Relaxed structures from a DFT study of interstitial F in amorphous In-Ga oxide (In:Ga = 1:5)

They can include metastable forms and reference structures, such as a clean host or a free molecule. Learned potentials proposed many of the starting structures, and made any amorphous part.

A periodic cell (FGa60In12O108, charge -1), relaxed in r2SCAN:
181
Lattice="12.9808 0 0 0 12.9808 0 0 0 12.9808" pbc="T T T"
O 6.241 9.841 0.12
Ga 1.083 10.34 0.059
O 12.675 11.59 0.084
O 10.549 8.279 0.476
O 8.53 0.698 0.698
Ga 0.708 7.603 0.733
F 2.349 11.643 0.717
O 0.204 1.588 0.795
O 4.589 2.148 0.766
O 2.542 7.339 0.77
O 2.041 3.509 0.91
O 12.297 4.209 0.948
O 9.18 10.834 1.006
Ga 5.853 6.411 1.13
O 7.766 3.791 1.172
Ga 12.733 12.901 1.344
Ga 3.87 3.754 1.393
In 10.878 2.671 1.649
In 10.754 6.473 1.618
Ga 5.136 0.439 1.737
Ga 7.782 2.022 1.745
O 5.075 7.986 1.72
O 1.167 9.419 1.723
Ga 10.163 9.482 1.803
Ga 9.48 12.481 1.822
Ga 5.678 9.838 1.904
O 11.053 0.463 1.951
O 7.511 6.353 1.969
O 4.826 5.231 2.132
O 12.753 6.851 2.128
Ga 3.24 8.307 2.213
O 6.001 11.754 2.237
Ga 0.678 3.375 2.263
O 3.836 10.077 2.302
O 10.082 4.746 2.509
O 3.585 0.102 2.694
Ga 2.62 11.484 2.68
O 6.413 1.399 2.761
O 0.679 12.25 2.787
Ga 8.117 4.744 2.857
O 11.085 10.592 2.915
O 9.112 2.382 3.006
O 9.851 7.997 3.014
O 3.567 3.275 3.292
O 7.004 9.618 3.314
O 1.312 1.949 3.437
O 12.02 2.865 3.361
O 1.069 4.82 3.47
In 0.082 10.207 3.486
O 8.715 12.17 3.508
O 2.53 7.524 3.735
In 7.724 7.652 3.653
Ga 7.016 11.488 3.72
Ga 3.043 1.487 3.841
O 6.59 3.983 3.849
Ga 0.801 6.8 3.777
Ga 5.216 5.256 3.947
O 2.015 10.511 4.205
In 12.738 0.815 4.307
O 8.506 5.777 4.339
In 11.21 4.499 4.356
O 12.684 8.31 4.355
Ga 6.317 2.284 4.494
O 5.878 6.907 4.475
Ga 2.451 4.196 4.558
Ga 10.904 8.023 4.633
Ga 9.406 1.885 4.761
O 4.701 1.51 4.941
In 10.227 11.53 4.867
O 10.711 0.668 4.953
O 2.69 0.065 5.171
O 3.829 5.296 5.184
O 12.341 11.602 5.172
O 6.264 12.127 5.323
O 10.979 6.325 5.373
O 10.062 9.432 5.421
O 7.752 1.561 5.455
O 9.742 3.584 5.618
O 1.149 6.182 5.595
Ga 4.483 12.637 5.639
In 3.004 7.196 5.917
O 2.449 2.934 5.966
O 8.059 7.735 5.98
Ga 2.25 10.49 5.997
O 12.267 3.953 6.217
O 0.338 1.134 6.305
In 8.945 5.747 6.325
Ga 6.258 7.225 6.263
O 4.018 10.871 6.256
O 5.986 3.056 6.543
O 1.694 8.823 6.599
Ga 8.594 9.416 6.602
O 8.896 11.361 6.632
Ga 4.168 2.581 6.664
O 4.739 8.076 6.783
Ga 2.015 0.466 6.879
Ga 0.033 5.542 6.864
O 6.782 9.833 6.909
Ga 7.065 11.734 7.034
Ga 12.616 11.693 6.982
O 6.888 5.742 7.189
O 1.453 11.681 7.227
O 4.082 0.712 7.304
Ga 7.546 2.019 7.299
Ga 0.589 2.721 7.301
Ga 10.65 3.409 7.316
Ga 4.941 9.811 7.54
O 12.102 9.964 7.617
O 9.45 1.969 7.669
Ga 0.232 8.515 7.707
O 12.287 6.858 7.923
O 7.084 0.383 8.049
O 1.037 4.411 8.019
O 10.129 5.111 8.015
O 4.122 3.852 8.101
Ga 5.934 4.426 8.061
O 2.794 6.595 8.071
O 11.433 12.513 8.105
O 1.776 1.601 8.41
O 11.982 2.595 8.397
O 9.201 9.111 8.366
O 5.605 11.381 8.389
O 7.202 3.213 8.74
Ga 2.673 4.858 8.671
In 10.426 10.75 8.729
Ga 10.269 0.781 8.818
O 3.551 9.497 8.893
Ga 4.62 12.835 8.871
Ga 11.099 6.129 9.339
Ga 2.783 7.881 9.352
O 0.968 8.441 9.425
O 9.177 12.342 9.502
O 2.967 12.35 9.574
Ga 8.221 8.474 9.748
O 5.705 5.293 9.812
Ga 7.345 12.954 9.924
Ga 1.784 0.716 10.039
O 6.491 8.018 9.978
Ga 11.97 2.895 10.214
O 5.471 0.495 10.326
O 8.851 6.753 10.264
Ga 2.97 10.646 10.272
O 10.554 1.757 10.38
Ga 7.079 2.978 10.535
O 11.6 4.755 10.543
O 2.787 4.885 10.493
O 11.366 7.593 10.499
O 11.596 10.507 10.523
O 0.11 0.462 10.638
Ga 7.086 6.165 10.719
Ga 12.739 8.979 10.72
O 7.929 1.428 10.993
Ga 4.506 4.53 11.029
O 3.424 7.547 11.061
O 7.269 11.555 11.149
O 5.346 2.924 11.168
O 1.423 10.521 11.194
O 7.803 4.46 11.326
O 9.012 9.124 11.285
O 4.437 10.404 11.327
O 0.394 3.169 11.386
Ga 12.146 12.095 11.358
O 2.718 1.467 11.525
In 5.276 8.495 11.668
Ga 9.978 7.555 11.783
Ga 9.535 1.27 11.935
Ga 4.596 1.395 11.94
In 9.108 11.034 11.921
O 10.435 12.622 12.028
Ga 12.67 4.728 12.184
Ga 2.665 6.197 12.179
Ga 5.755 11.367 12.171
O 0.796 6.165 12.305
O 6.252 6.732 12.328
O 0.072 8.801 12.49
Ga 1.452 2.266 12.628
O 4.04 5.04 12.741
O 9.931 5.883 12.743
O 10.008 2.876 12.752
Ga 8.898 4.372 12.764
O 5.146 12.881 12.923

A periodic cell (FGa60In12O108, charge -1), relaxed in HSE06:
181
Lattice="12.9808 0 0 0 12.9808 0 0 0 12.9808" pbc="T T T"
O 6.22 9.85 0.125
Ga 1.064 10.324 0.071
O 12.669 11.585 0.084
O 10.505 8.279 0.486
O 8.524 0.703 0.699
Ga 0.704 7.587 0.731
F 2.32 11.642 0.731
O 0.218 1.561 0.792
O 4.595 2.15 0.755
O 2.538 7.355 0.759
O 2.043 3.49 0.915
O 12.313 4.172 0.945
O 9.171 10.844 1.033
Ga 5.853 6.436 1.15
O 7.796 3.803 1.183
Ga 12.73 12.892 1.348
Ga 3.872 3.75 1.383
In 10.733 6.493 1.628
Ga 5.132 0.446 1.738
Ga 7.795 2.035 1.746
In 10.89 2.67 1.652
O 5.06 7.999 1.735
O 1.156 9.412 1.727
Ga 10.155 9.488 1.814
Ga 9.47 12.498 1.834
O 11.046 0.467 1.922
Ga 5.665 9.846 1.913
O 7.508 6.37 1.983
O 4.837 5.226 2.118
O 12.742 6.83 2.115
Ga 3.222 8.325 2.208
O 5.991 11.759 2.249
Ga 0.685 3.38 2.27
O 3.823 10.089 2.303
O 10.088 4.767 2.522
O 3.58 0.113 2.695
O 6.418 1.412 2.746
Ga 2.616 11.499 2.687
O 0.659 12.257 2.802
Ga 8.12 4.761 2.861
O 11.089 10.585 2.92
O 9.132 2.376 3.001
O 9.84 8.008 3.022
O 3.576 3.267 3.278
O 6.996 9.619 3.314
O 1.309 1.95 3.44
O 12.02 2.883 3.363
O 1.094 4.824 3.466
In 0.078 10.209 3.489
O 8.713 12.161 3.511
O 2.519 7.539 3.727
In 7.723 7.66 3.663
Ga 7.013 11.485 3.724
O 6.594 3.984 3.844
Ga 0.8 6.801 3.764
Ga 3.043 1.494 3.851
Ga 5.226 5.261 3.933
O 2.001 10.53 4.204
In 12.739 0.828 4.311
O 12.672 8.308 4.322
In 11.191 4.498 4.363
O 8.497 5.784 4.351
Ga 6.327 2.282 4.484
Ga 2.476 4.194 4.539
O 5.893 6.902 4.474
Ga 10.901 8.029 4.635
Ga 9.415 1.885 4.758
O 10.717 0.663 4.922
O 4.717 1.506 4.94
In 10.223 11.526 4.866
O 2.7 0.073 5.176
O 3.829 5.32 5.153
O 12.324 11.591 5.185
O 6.252 12.117 5.322
O 7.762 1.569 5.449
O 10.966 6.329 5.361
O 10.065 9.43 5.432
O 9.744 3.58 5.622
O 1.144 6.208 5.582
Ga 4.483 12.645 5.65
O 2.492 2.93 5.936
In 3 7.204 5.901
O 8.055 7.745 5.985
Ga 2.245 10.498 5.992
O 12.254 3.965 6.223
O 0.345 1.167 6.29
In 8.949 5.769 6.327
Ga 6.257 7.226 6.26
O 4.008 10.877 6.256
O 6.003 3.049 6.548
O 1.693 8.83 6.593
Ga 8.592 9.428 6.609
O 8.868 11.36 6.586
Ga 4.189 2.577 6.658
Ga 0.056 5.533 6.846
O 4.735 8.081 6.758
Ga 2.002 0.473 6.87
O 6.776 9.831 6.926
Ga 7.057 11.733 7.027
Ga 12.597 11.652 6.99
O 6.894 5.747 7.184
O 1.434 11.69 7.207
O 4.079 0.718 7.308
Ga 7.551 2.014 7.297
Ga 0.573 2.718 7.317
Ga 10.643 3.425 7.323
Ga 4.935 9.815 7.528
O 12.099 9.938 7.637
O 9.457 1.974 7.675
Ga 0.249 8.506 7.713
O 12.323 6.838 7.919
O 7.09 0.38 8.045
O 1.071 4.403 7.981
O 10.135 5.133 8.016
O 4.144 3.864 8.082
Ga 5.956 4.426 8.061
O 2.805 6.599 8.056
O 11.411 12.487 8.097
O 1.761 1.587 8.409
O 11.981 2.626 8.405
O 9.182 9.137 8.379
O 5.593 11.391 8.371
Ga 2.697 4.863 8.647
O 7.211 3.212 8.742
Ga 10.25 0.76 8.812
In 10.439 10.729 8.779
O 3.556 9.49 8.894
Ga 4.609 12.832 8.871
Ga 11.162 6.118 9.33
Ga 2.797 7.872 9.347
O 0.981 8.419 9.426
O 9.163 12.329 9.481
O 2.96 12.338 9.58
O 5.722 5.286 9.823
Ga 8.219 8.485 9.767
Ga 7.34 12.957 9.92
Ga 1.78 0.708 10.04
O 6.493 8.034 10.008
Ga 11.964 2.886 10.223
O 5.466 0.491 10.321
O 8.823 6.776 10.321
Ga 2.972 10.634 10.274
O 10.567 1.729 10.378
Ga 7.081 2.988 10.537
O 11.621 4.748 10.546
O 2.8 4.894 10.464
O 11.373 7.583 10.488
O 11.65 10.502 10.507
O 0.117 0.427 10.642
Ga 12.769 8.974 10.728
Ga 7.075 6.174 10.752
O 7.936 1.434 10.978
Ga 4.503 4.522 11.02
O 3.435 7.541 11.055
O 5.345 2.919 11.158
O 1.447 10.451 11.216
O 7.254 11.572 11.161
O 7.799 4.461 11.348
O 9.066 9.16 11.26
O 4.441 10.399 11.32
O 0.391 3.148 11.39
Ga 12.126 12.089 11.368
O 2.715 1.462 11.522
In 5.27 8.501 11.671
Ga 9.988 7.555 11.777
Ga 9.532 1.261 11.932
Ga 4.592 1.395 11.938
In 9.05 11.033 11.972
O 10.403 12.593 12.006
Ga 12.69 4.71 12.192
Ga 2.673 6.203 12.177
Ga 5.736 11.372 12.173
O 0.808 6.147 12.309
O 6.222 6.741 12.345
O 0.041 8.784 12.505
Ga 1.454 2.252 12.635
O 4.016 5.021 12.727
O 10.007 2.86 12.759
Ga 8.919 4.371 12.764
O 9.954 5.878 12.752
O 5.135 12.883 12.925
